Relaxed structures from a DFT study of a Si dangling bond (backed by two Si and one Ge, a centre of the Pb family) near the interface of SiO2 on Si0.75Ge0.25(001) strained to Si

They can include metastable forms and reference structures, such as a clean host or a free molecule. Learned potentials proposed many of the starting structures, and made any amorphous part.

A reaction's end (Ge20H6O69Si113, charge +1, net moment 1 μB), relaxed in r2SCAN:
208
Lattice="10.8886 0 0 0 10.8886 0 0.5327 0.1803 30.2467" pbc="T T T"
O 2.821 8.203 0.147
O 8.335 2.717 0.243
Si 4.401 4.123 0.627
Si 1.66 7.11 0.583
Si 3.942 9.325 0.618
Si 1.285 1.286 0.698
Si 7.256 1.573 0.75
Si 7.457 7.382 0.749
Si 9.146 9.107 0.737
Si 9.449 3.788 0.827
Si 2.816 5.425 1.836
Si 5.588 8.21 1.93
Si 2.834 0.049 1.956
Si 5.688 2.778 2.039
Si 8.327 5.532 1.957
Si 0.101 8.211 1.955
Si 8.298 10.857 2.082
Si 0.058 2.62 2.166
Si 4.212 6.782 3.244
Si 4.224 1.411 3.31
Si 1.51 4.08 3.308
Si 1.48 9.562 3.327
Si 7.008 4.156 3.383
Si 9.709 6.812 3.363
Si 6.861 9.557 3.394
Si 9.624 1.284 3.502
Si 2.882 8.182 4.636
Si 2.888 2.768 4.695
Ge 0.149 5.418 4.748
Ge 5.543 5.454 4.727
Si 8.308 8.195 4.695
Ge 5.518 0.03 4.773
Si 8.323 2.763 4.762
Ge 0.136 10.827 4.824
Ge 1.533 1.401 6.132
Si 4.205 4.085 6.14
Ge 1.55 6.844 6.109
Ge 6.957 6.844 6.127
Si 4.167 9.507 6.124
Ge 6.945 1.416 6.157
Si 9.674 4.063 6.164
Si 9.624 9.483 6.174
Si 0.14 2.729 7.54
Si 5.564 2.764 7.531
Si 8.315 5.434 7.504
Si 2.885 5.458 7.519
Si 5.559 8.2 7.51
Si 11.02 8.16 7.513
Si 2.859 10.88 7.514
Si 8.309 10.894 7.527
Si 4.204 1.385 8.851
Si 9.653 1.374 8.902
Si 1.529 4.08 8.865
Si 6.965 4.087 8.885
Si 4.222 6.836 8.893
Si 9.668 6.794 8.86
Si 1.494 9.52 8.869
Si 6.936 9.54 8.873
Si 2.902 2.756 10.238
Ge 11.015 5.402 10.249
Si 8.317 8.168 10.198
Ge 5.551 10.917 10.248
Si 8.316 2.751 10.279
Ge 5.589 5.443 10.277
Si 2.868 8.207 10.256
Ge 11.011 10.861 10.281
Ge 1.548 1.398 11.639
Ge 1.526 6.791 11.645
Si 9.613 9.47 11.633
Ge 6.914 1.417 11.692
Si 4.237 4.068 11.677
Si 9.674 4.067 11.692
Ge 7.008 6.831 11.677
Si 4.192 9.573 11.655
Si 11.049 2.715 13.035
Si 2.91 5.428 13.044
Si 10.956 8.092 12.993
Si 5.59 8.245 12.974
Si 8.25 10.823 12.98
Si 5.557 2.787 13.148
Si 8.358 5.432 13.094
Si 2.899 10.95 13.079
Si 1.433 9.495 14.224
Si 9.634 1.281 14.255
Si 4.32 6.843 14.324
Si 1.578 4.039 14.396
Si 6.904 9.527 14.421
Si 6.997 4.131 14.497
Si 9.652 6.816 14.51
Si 4.212 1.424 14.55
Si 3.022 8.39 15.508
Si 10.93 10.742 15.588
Si 8.367 2.619 15.697
Ge 11.036 5.319 15.797
Ge 5.789 5.735 15.847
Si 8.265 8.218 15.829
Si 3.03 2.951 15.938
Ge 5.6 10.921 15.913
O 1.119 0.841 16.336
H 2.001 7.548 16.394
Si 10.057 3.542 17.009
Si 4.241 4.559 17.061
Si 3.952 9.706 17.134
Si 9.454 9.732 17.098
Si 7.327 1.135 17.18
Si 1.658 6.283 17.321
O 2.314 2.636 17.445
Si 0.829 1.962 17.472
Ge 6.908 7.187 17.514
O 3.067 5.59 17.65
O 8.415 10.888 17.663
O 5.032 3.925 18.326
H 9.645 3.964 18.36
O 10.077 8.931 18.392
O 6.841 1.988 18.48
O 1.087 7.064 18.594
Si 5.306 8.593 18.638
O 0.336 1.178 18.792
Si 6.326 3.382 19.124
O 7.534 4.474 19.147
O 9.539 6.423 19.212
Si 10.601 7.652 19.243
Si 7.963 6.027 19.414
O 5.944 9.859 19.474
O 4.706 7.557 19.76
Si 10.92 1.235 20.382
O 5.835 3.115 20.618
O 9.325 1.181 20.72
O 10.994 8.147 20.719
O 0.663 2.618 20.89
O 4.633 0.802 21.01
O 7.705 6.334 20.99
Si 5.63 10.425 20.974
O 0.694 10.781 21.014
O 3.246 2.99 21.233
Si 4.525 7.687 21.38
Si 4.698 2.355 21.478
O 1.573 4.983 21.621
O 7.027 10.915 21.587
O 2.998 7.292 21.726
Si 10.915 9.458 21.676
Si 1.77 3.365 21.796
O 4.915 9.211 21.784
Si 8.581 0.284 21.865
O 9.337 9.742 21.917
O 5.479 6.675 22.186
Si 6.971 6.116 22.432
Si 2.303 6.086 22.558
O 6.957 4.555 22.873
O 5.19 2.531 23.009
O 0.782 9.173 23.061
O 8.722 1.029 23.279
O 1.511 2.838 23.294
O 3.454 5.262 23.34
O 7.644 6.977 23.621
O 1.311 6.689 23.67
Si 6.18 3.507 23.851
H 1.95 3.251 24.046
Si 0.632 8.049 24.214
O 9.975 7.737 24.452
Si 8.075 1.228 24.743
O 7.179 2.577 24.708
O 5.313 4.381 24.901
Si 3.894 5.138 24.884
Si 8.548 7.222 24.945
O 7.184 10.805 25.128
O 2.719 4.221 25.53
O 4.019 6.596 25.554
O 1.299 8.566 25.57
O 8.7 5.816 25.748
O 9.305 1.446 25.765
O 7.945 8.375 25.916
O 5.427 8.844 25.937
H 2.776 10.577 26.019
Si 6.872 9.57 26.145
O 0.742 2.704 26.39
Si 4.53 7.682 26.647
Si 2.118 9.436 26.663
Si 2.018 3.583 26.842
Si 10.142 2.251 26.883
O 9.342 3.623 27.227
Si 8.956 5.202 27.227
O 3.243 8.427 27.29
O 3.108 2.638 27.565
O 5.278 4.176 27.649
O 6.919 10.208 27.638
O 1.623 4.807 27.808
O 5.393 6.855 27.752
O 1.097 9.992 27.79
O 10.172 6.049 27.917
O 5.364 1.47 27.965
O 10.34 1.212 28.118
O 7.593 5.381 28.069
Si 4.558 2.842 28.244
Si 6.009 5.468 28.327
Si 6.15 0.257 28.71
Si 0.574 5.558 28.776
Si 11.013 10.787 28.806
O 9.907 9.756 29.405
O 1.375 6.763 29.498
O 5.104 10.215 29.529
H 7.707 7.332 29.561
O 7.222 0.956 29.691
O 4.407 3.135 29.834
O 10.919 4.483 29.845
H 2.335 2.4 29.942
O 5.75 5.39 29.934
O 0.938 0.351 30.126

A reaction's end (Ge20H6O69Si113, charge +1, net moment 1 μB), relaxed in r2SCAN:
208
Lattice="10.8886 0 0 0 10.8886 0 0.5327 0.1803 30.2467" pbc="T T T"
O 2.819 8.198 0.15
O 8.334 2.711 0.244
Si 4.403 4.12 0.63
Si 1.66 7.104 0.587
Si 3.938 9.321 0.621
Si 1.282 1.281 0.705
Si 7.454 7.377 0.745
Si 9.142 9.104 0.731
Si 7.253 1.571 0.754
Si 9.451 3.78 0.826
Si 2.813 5.417 1.839
Si 5.584 8.201 1.93
Si 2.827 0.039 1.962
Si 5.684 2.771 2.044
Si 8.324 5.524 1.953
Si 0.095 8.204 1.954
Si 8.293 10.849 2.082
Si 0.052 2.611 2.172
Si 4.207 6.774 3.246
Si 4.218 1.402 3.311
Si 1.505 4.071 3.31
Si 1.472 9.551 3.331
Si 7.004 4.15 3.384
Si 9.703 6.804 3.361
Si 6.855 9.548 3.394
Si 9.617 1.274 3.505
Si 2.872 8.167 4.639
Si 2.879 2.756 4.697
Ge 0.14 5.407 4.746
Ge 5.536 5.442 4.729
Si 8.299 8.183 4.695
Si 8.313 2.751 4.765
Ge 0.125 10.815 4.827
Ge 5.507 10.904 4.772
Ge 1.522 1.389 6.133
Si 4.194 4.072 6.141
Ge 1.538 6.827 6.113
Ge 6.947 6.834 6.128
Si 4.155 9.493 6.124
Ge 6.93 1.401 6.156
Si 9.665 4.053 6.164
Si 9.612 9.47 6.175
Si 5.549 2.746 7.532
Si 11.017 2.716 7.54
Si 2.868 5.436 7.523
Si 8.304 5.423 7.504
Si 11.005 8.143 7.515
Si 5.543 8.183 7.511
Si 2.844 10.864 7.514
Si 8.289 10.876 7.526
Si 4.185 1.369 8.852
Si 9.633 1.361 8.893
Si 1.514 4.058 8.878
Si 6.951 4.072 8.879
Si 4.203 6.817 8.891
Si 9.654 6.779 8.866
Si 1.478 9.502 8.869
Si 6.917 9.521 8.876
Si 8.293 8.147 10.204
Ge 5.525 10.897 10.249
Si 2.881 2.723 10.254
Si 8.305 2.741 10.274
Ge 5.567 5.418 10.269
Ge 11.003 5.39 10.258
Si 2.847 8.183 10.258
Ge 10.98 10.842 10.267
Ge 1.509 1.357 11.644
Si 9.594 9.454 11.631
Ge 6.893 1.407 11.675
Si 4.218 4.05 11.678
Si 9.658 4.052 11.696
Ge 1.512 6.775 11.661
Ge 6.981 6.798 11.674
Si 4.168 9.55 11.656
Si 11.043 2.71 13.04
Si 10.925 8.08 12.998
Si 5.552 8.201 12.969
Si 8.234 10.83 12.963
Si 5.546 2.765 13.142
Si 2.912 5.413 13.056
Si 8.336 5.412 13.099
Si 2.822 10.868 13.084
Si 9.625 1.267 14.249
Si 1.414 9.396 14.302
Si 1.557 4.046 14.406
Si 4.277 6.857 14.359
Si 6.929 9.473 14.378
Si 4.115 1.427 14.482
Si 6.963 4.127 14.509
Si 9.645 6.784 14.507
Si 10.926 10.739 15.581
Si 8.419 2.671 15.684
Si 2.783 8.099 15.693
Ge 5.279 10.638 15.677
Ge 11.099 5.397 15.826
Si 8.281 8.216 15.833
Si 3.027 2.96 15.941
Ge 5.777 5.747 15.855
O 1.1 0.866 16.309
H 6.171 0.681 16.789
Si 10.11 3.607 17.006
Si 4.238 4.567 17.078
Si 9.475 9.739 17.098
Si 1.831 6.521 17.154
Si 3.796 9.565 17.157
Si 7.542 1.298 17.325
O 2.343 2.604 17.448
Si 0.839 1.978 17.464
Ge 6.919 7.21 17.516
O 3.053 5.554 17.668
O 8.434 10.894 17.692
O 5.087 3.89 18.293
H 9.631 3.972 18.353
O 10.075 8.967 18.405
O 1.143 7.172 18.473
O 7.002 2.07 18.626
Si 5.299 8.604 18.628
O 0.333 1.188 18.777
Si 6.366 3.467 19.176
O 7.557 4.564 19.184
O 9.601 6.461 19.208
Si 10.682 7.682 19.198
Si 8.021 6.109 19.433
O 5.912 9.907 19.427
O 4.751 7.564 19.771
Si 10.946 1.254 20.373
O 9.354 1.193 20.721
O 5.827 3.22 20.652
O 11.086 8.171 20.679
O 0.682 2.646 20.865
Si 5.646 10.458 20.944
O 4.686 0.861 20.999
O 7.76 6.411 21.01
O 0.735 10.81 21.007
O 3.253 3.008 21.262
Si 4.554 7.715 21.386
Si 4.715 2.404 21.496
O 7.065 10.897 21.54
O 1.59 5.012 21.623
Si 10.967 9.467 21.646
O 3.033 7.31 21.735
Si 8.612 0.271 21.848
Si 1.77 3.393 21.795
O 4.922 9.254 21.76
O 9.382 9.735 21.877
O 5.519 6.723 22.205
Si 7.013 6.166 22.443
Si 2.332 6.105 22.562
O 6.994 4.601 22.879
O 5.22 2.566 23.023
O 0.811 9.185 23.044
O 8.728 0.997 23.273
O 1.478 2.867 23.288
O 3.481 5.273 23.342
O 7.683 7.021 23.637
O 1.344 6.709 23.677
Si 6.219 3.545 23.853
H 1.929 3.258 24.044
Si 0.669 8.075 24.211
O 10.017 7.763 24.482
Si 8.089 1.232 24.735
O 7.223 2.601 24.69
O 5.349 4.411 24.907
Si 3.916 5.146 24.887
Si 8.585 7.252 24.963
O 7.18 10.827 25.139
O 2.749 4.214 25.53
O 4.021 6.601 25.565
O 1.353 8.612 25.551
O 9.323 1.444 25.754
O 8.719 5.839 25.757
O 7.978 8.406 25.93
O 5.45 8.838 25.933
Si 6.884 9.583 26.15
H 2.813 10.618 26.066
O 0.754 2.706 26.375
Si 4.545 7.686 26.652
Si 2.148 9.461 26.675
Si 2.028 3.586 26.835
Si 10.156 2.252 26.872
O 9.356 3.627 27.213
Si 8.963 5.204 27.228
O 3.267 8.443 27.299
O 3.103 2.638 27.575
O 6.917 10.212 27.647
O 5.27 4.177 27.652
O 1.619 4.812 27.794
O 5.404 6.856 27.757
O 1.104 9.989 27.795
O 10.169 6.049 27.936
O 5.36 1.47 27.967
O 10.353 1.215 28.109
O 7.594 5.365 28.064
Si 4.555 2.841 28.248
Si 6.012 5.464 28.328
Si 6.145 0.258 28.716
Si 0.577 5.55 28.779
Si 11.017 10.789 28.804
O 9.906 9.76 29.401
O 1.381 6.753 29.501
O 5.098 10.217 29.534
H 7.702 7.325 29.558
O 7.216 0.957 29.695
O 4.409 3.132 29.839
O 10.929 4.467 29.845
O 5.754 5.384 29.936
H 2.338 2.399 29.957
O 0.936 0.351 30.127

A reaction's end (Ge20H6O69Si113, charge +1, net moment 1 μB), relaxed in r2SCAN:
208
Lattice="10.8886 0 0 0 10.8886 0 0.5327 0.1803 30.2467" pbc="T T T"
O 8.33 2.715 0.245
O 2.817 8.201 0.151
Si 4.402 4.12 0.63
Si 1.658 7.107 0.585
Si 3.939 9.323 0.62
Si 1.283 1.279 0.704
Si 7.453 7.379 0.749
Si 9.141 9.106 0.736
Si 7.252 1.571 0.752
Si 9.447 3.784 0.826
Si 2.812 5.42 1.837
Si 5.583 8.206 1.932
Si 2.831 0.043 1.963
Si 5.684 2.774 2.043
Si 8.324 5.528 1.957
Si 0.096 8.208 1.955
Si 8.293 10.853 2.083
Si 0.052 2.614 2.168
Si 4.206 6.778 3.246
Si 4.22 1.407 3.314
Si 1.505 4.075 3.308
Si 1.472 9.556 3.33
Si 7.003 4.153 3.385
Si 9.704 6.809 3.364
Si 6.855 9.553 3.396
Si 9.617 1.28 3.505
Si 2.872 8.173 4.639
Si 2.881 2.763 4.697
Ge 0.142 5.413 4.747
Ge 5.535 5.448 4.729
Si 8.3 8.19 4.696
Si 8.315 2.758 4.766
Ge 0.127 10.822 4.826
Ge 5.511 10.913 4.776
Ge 1.523 1.396 6.134
Si 4.196 4.079 6.143
Ge 1.541 6.833 6.116
Ge 6.947 6.84 6.128
Si 4.155 9.501 6.122
Ge 6.935 1.411 6.162
Si 9.666 4.06 6.164
Si 9.614 9.479 6.175
Si 11.019 2.725 7.54
Si 5.553 2.758 7.537
Si 2.873 5.443 7.528
Si 8.305 5.429 7.505
Si 5.542 8.193 7.507
Si 11.008 8.153 7.515
Si 2.848 10.874 7.515
Si 8.298 10.887 7.531
Si 4.189 1.379 8.855
Si 9.643 1.373 8.901
Si 1.516 4.063 8.881
Si 6.956 4.083 8.888
Si 4.211 6.826 8.893
Si 9.654 6.791 8.861
Si 1.483 9.513 8.87
Si 6.913 9.535 8.869
Si 8.282 8.155 10.191
Si 2.89 2.735 10.259
Si 8.307 2.747 10.282
Ge 5.579 5.438 10.28
Ge 11 5.398 10.252
Si 2.853 8.195 10.255
Ge 5.535 10.913 10.252
Ge 11 10.858 10.277
Ge 1.519 6.781 11.649
Si 9.569 9.484 11.605
Ge 1.533 1.367 11.672
Ge 6.896 1.42 11.691
Si 4.226 4.066 11.681
Si 9.664 4.063 11.697
Ge 6.991 6.822 11.689
Si 4.188 9.546 11.652
Si 10.879 8.064 12.942
Si 11.049 2.726 13.048
Si 5.579 8.239 12.99
Si 8.225 10.831 12.982
Si 2.9 5.415 13.055
Si 8.345 5.425 13.104
Si 2.929 10.916 13.106
Si 5.551 2.792 13.154
Si 1.253 9.598 14.101
Si 9.585 1.33 14.243
Si 4.306 6.839 14.328
Si 1.567 4.048 14.419
Si 6.894 9.525 14.43
Si 6.981 4.138 14.521
Si 9.65 6.794 14.52
Si 4.218 1.426 14.562
H 1.721 8.463 15.169
Si 10.85 10.79 15.581
Si 8.381 2.669 15.732
Ge 11.123 5.414 15.835
Si 8.254 8.202 15.821
Si 3.037 2.945 15.944
Ge 5.76 5.729 15.873
Si 3.049 8.014 15.909
Ge 5.609 10.936 15.921
O 1.081 0.838 16.321
Si 10.111 3.611 16.999
Si 4.228 4.538 17.112
Si 3.965 9.714 17.138
Si 9.424 9.724 17.092
Si 7.337 1.157 17.189
Si 1.852 6.478 17.232
O 2.347 2.569 17.443
Si 0.831 1.972 17.462
Ge 6.91 7.188 17.525
O 8.397 10.881 17.657
O 3.031 5.476 17.756
O 5.076 3.895 18.332
H 9.694 3.981 18.364
O 10.07 8.953 18.381
O 6.881 1.98 18.515
O 1.131 7.155 18.512
Si 5.323 8.621 18.654
O 11.199 1.194 18.775
Si 6.37 3.383 19.144
O 7.574 4.479 19.149
O 9.579 6.438 19.184
Si 10.648 7.668 19.197
Si 8.008 6.033 19.41
O 5.977 9.876 19.492
O 4.719 7.579 19.767
Si 10.932 1.25 20.372
O 5.876 3.128 20.639
O 9.343 1.204 20.738
O 11.027 8.156 20.683
O 0.698 2.626 20.868
O 4.656 0.818 21.019
O 7.749 6.336 20.987
Si 5.654 10.441 20.99
O 0.71 10.791 20.992
O 3.278 3.013 21.225
Si 4.548 7.7 21.388
Si 4.724 2.372 21.484
O 1.593 4.994 21.625
Si 10.935 9.459 21.644
O 7.046 10.934 21.611
O 3.026 7.301 21.741
Si 1.797 3.375 21.782
O 4.938 9.225 21.796
Si 8.606 0.288 21.872
O 9.355 9.741 21.886
O 5.513 6.685 22.178
Si 7.005 6.125 22.426
Si 2.325 6.093 22.564
O 6.983 4.568 22.88
O 5.202 2.549 23.019
O 0.792 9.174 23.035
O 8.759 1.006 23.3
O 1.534 2.833 23.276
O 3.476 5.268 23.347
O 7.679 6.991 23.613
O 1.329 6.697 23.673
Si 6.202 3.52 23.855
H 1.973 3.238 24.032
Si 0.653 8.065 24.203
O 10.001 7.755 24.475
Si 8.088 1.225 24.749
O 7.204 2.581 24.699
O 5.338 4.392 24.909
Si 3.911 5.138 24.89
Si 8.569 7.233 24.946
O 7.182 10.811 25.135
O 2.74 4.213 25.534
O 1.337 8.605 25.543
O 4.023 6.594 25.567
O 8.712 5.825 25.748
O 9.307 1.439 25.786
O 7.953 8.381 25.915
O 5.432 8.842 25.94
Si 6.875 9.572 26.146
H 2.801 10.607 26.056
O 0.746 2.705 26.385
Si 4.533 7.684 26.655
Si 2.133 9.453 26.666
Si 2.023 3.584 26.839
Si 10.15 2.254 26.89
O 9.351 3.629 27.228
Si 8.959 5.206 27.226
O 3.247 8.433 27.296
O 3.103 2.638 27.576
O 6.917 10.206 27.643
O 5.272 4.177 27.655
O 1.619 4.81 27.801
O 5.393 6.858 27.764
O 1.092 9.988 27.787
O 10.169 6.054 27.927
O 5.362 1.47 27.967
O 10.356 1.223 28.131
O 7.591 5.379 28.063
Si 4.555 2.841 28.248
Si 6.009 5.468 28.33
Si 6.147 0.256 28.711
Si 0.573 5.556 28.776
Si 11.017 10.787 28.808
O 9.905 9.761 29.406
O 1.376 6.758 29.5
O 5.1 10.216 29.532
H 7.702 7.327 29.562
O 7.218 0.955 29.693
O 4.408 3.132 29.839
O 10.92 4.478 29.846
O 5.755 5.385 29.938
H 2.334 2.397 29.952
O 0.948 0.337 30.129

A reaction's end (Ge20H6O69Si113, charge +1, net moment 1 μB), relaxed in r2SCAN:
208
Lattice="10.8886 0 0 0 10.8886 0 0.5327 0.1803 30.2467" pbc="T T T"
O 8.335 2.71 0.247
O 2.817 8.202 0.152
Si 4.407 4.118 0.616
Si 1.659 7.105 0.577
Si 3.942 9.324 0.612
Si 1.283 1.279 0.689
Si 7.254 1.567 0.744
Si 7.453 7.376 0.741
Si 9.143 9.106 0.725
Si 9.452 3.783 0.821
Si 2.819 5.419 1.838
Si 5.586 8.205 1.932
Si 2.83 0.045 1.959
Si 5.684 2.772 2.043
Si 8.323 5.527 1.958
Si 0.096 8.208 1.957
Si 8.297 10.85 2.087
Si 0.059 2.612 2.166
Si 4.207 6.781 3.243
Si 4.218 1.407 3.31
Si 1.507 4.076 3.305
Si 1.474 9.558 3.325
Si 7.002 4.153 3.38
Si 9.703 6.81 3.362
Si 6.856 9.553 3.394
Si 9.619 1.285 3.499
Si 2.88 2.763 4.706
Ge 5.538 5.454 4.737
Si 2.873 8.176 4.651
Si 8.301 8.19 4.708
Si 8.314 2.76 4.776
Ge 0.145 5.415 4.753
Ge 0.128 10.824 4.834
Ge 5.512 10.915 4.781
Ge 1.522 1.397 6.139
Si 4.197 4.084 6.143
Ge 1.538 6.836 6.12
Ge 6.947 6.842 6.137
Si 4.16 9.505 6.129
Ge 6.933 1.411 6.165
Si 9.668 4.064 6.168
Si 9.615 9.482 6.18
Si 5.552 2.762 7.549
Si 2.873 5.449 7.541
Si 8.308 5.433 7.522
Si 5.545 8.198 7.529
Si 11.009 8.157 7.533
Si 2.849 10.876 7.532
Si 8.296 10.89 7.547
Si 11.018 2.729 7.558
Si 4.188 1.386 8.866
Si 9.641 1.373 8.913
Si 1.518 4.072 8.889
Si 6.953 4.087 8.896
Si 4.207 6.833 8.906
Si 9.655 6.795 8.877
Si 1.482 9.518 8.885
Si 6.919 9.538 8.89
Si 8.297 8.164 10.226
Si 2.885 2.742 10.278
Si 8.301 2.748 10.3
Ge 5.577 5.443 10.298
Ge 11.008 5.407 10.277
Si 2.852 8.201 10.284
Ge 5.527 10.914 10.275
Ge 10.999 10.864 10.302
Si 9.598 9.476 11.647
Ge 1.536 1.374 11.682
Ge 6.89 1.42 11.706
Si 4.222 4.072 11.696
Si 9.659 4.067 11.706
Ge 1.516 6.794 11.678
Ge 6.979 6.834 11.701
Si 4.168 9.57 11.685
Si 10.937 8.106 13.018
Si 5.558 8.239 13.009
Si 8.224 10.825 12.994
Si 11.041 2.721 13.06
Si 2.914 5.434 13.08
Si 8.338 5.434 13.108
Si 2.861 10.907 13.144
Si 5.538 2.787 13.174
Si 9.604 1.292 14.255
Si 1.423 9.433 14.321
Si 1.557 4.059 14.417
Si 4.27 6.888 14.381
Si 6.882 9.531 14.438
Si 6.978 4.139 14.514
Si 9.649 6.803 14.509
Si 4.185 1.422 14.568
Si 10.898 10.755 15.595
Si 8.378 2.654 15.713
Si 2.807 8.162 15.711
Ge 11.093 5.413 15.83
Si 8.273 8.223 15.817
Ge 5.773 5.747 15.856
Ge 5.58 10.921 15.916
Si 3.027 2.976 15.959
O 1.071 0.906 16.286
Si 10.078 3.62 16.996
Si 4.211 4.606 17.097
Si 1.816 6.58 17.136
Si 3.956 9.618 17.103
Si 9.422 9.761 17.11
Si 7.3 1.166 17.165
Si 0.811 2.005 17.453
O 2.319 2.624 17.454
Ge 6.941 7.186 17.513
O 3.029 5.61 17.656
O 8.37 10.908 17.656
H 3.02 10.547 17.795
O 5.021 3.982 18.36
H 9.646 3.99 18.355
O 1.107 7.225 18.447
O 9.998 8.973 18.427
O 6.804 2.017 18.462
Si 5.34 8.576 18.624
O 11.199 1.192 18.758
Si 6.324 3.415 19.125
O 7.551 4.483 19.149
O 9.595 6.425 19.192
Si 10.636 7.681 19.185
Si 8.015 6.034 19.391
O 5.935 9.871 19.457
O 4.756 7.542 19.763
Si 10.924 1.243 20.351
O 5.852 3.127 20.624
O 9.335 1.191 20.715
O 11.044 8.148 20.675
O 0.678 2.623 20.86
O 4.649 0.808 21.017
O 7.747 6.341 20.973
Si 5.641 10.427 20.96
O 0.707 10.79 20.977
O 3.26 2.993 21.233
Si 4.561 7.684 21.374
Si 4.713 2.362 21.474
O 1.588 4.987 21.615
Si 10.938 9.454 21.626
O 7.042 10.911 21.575
O 3.035 7.288 21.722
Si 8.598 0.272 21.844
Si 1.778 3.367 21.773
O 4.936 9.212 21.779
O 9.357 9.731 21.874
O 5.518 6.682 22.195
Si 7.014 6.122 22.411
Si 2.326 6.088 22.544
O 6.993 4.563 22.868
O 5.203 2.545 23.009
O 0.791 9.178 23.025
O 8.741 0.994 23.274
O 1.501 2.838 23.272
O 3.472 5.26 23.335
O 7.699 6.983 23.6
O 1.337 6.699 23.66
Si 6.205 3.517 23.836
H 1.961 3.234 24.019
Si 0.664 8.067 24.188
O 10.016 7.754 24.487
Si 8.088 1.222 24.726
O 7.204 2.578 24.689
O 5.343 4.39 24.896
Si 3.917 5.135 24.873
Si 8.579 7.229 24.934
O 7.186 10.81 25.134
O 2.75 4.213 25.532
O 1.356 8.609 25.527
O 4.03 6.59 25.557
O 8.717 5.821 25.743
O 9.313 1.44 25.76
O 7.954 8.373 25.907
O 5.435 8.842 25.937
Si 6.881 9.566 26.136
H 2.817 10.609 26.07
O 0.753 2.702 26.378
Si 4.538 7.678 26.643
Si 2.143 9.448 26.658
Si 2.03 3.58 26.829
Si 10.153 2.249 26.867
O 9.357 3.623 27.222
Si 8.964 5.2 27.215
O 3.253 8.424 27.293
O 3.107 2.632 27.571
O 5.28 4.17 27.649
O 6.925 10.197 27.639
O 1.626 4.8 27.802
O 5.399 6.853 27.755
O 1.097 9.974 27.783
O 10.173 6.047 27.922
O 5.369 1.465 27.965
O 10.355 1.213 28.11
O 7.6 5.372 28.062
Si 4.56 2.836 28.238
Si 6.016 5.464 28.317
Si 6.154 0.249 28.701
Si 0.577 5.55 28.767
Si 11.02 10.783 28.79
O 9.906 9.76 29.399
O 1.379 6.754 29.496
O 5.106 10.213 29.528
H 7.701 7.323 29.555
O 7.223 0.948 29.691
O 4.411 3.128 29.832
O 10.925 4.479 29.846
H 2.336 2.4 29.942
O 5.759 5.383 29.929
O 0.945 0.341 30.117
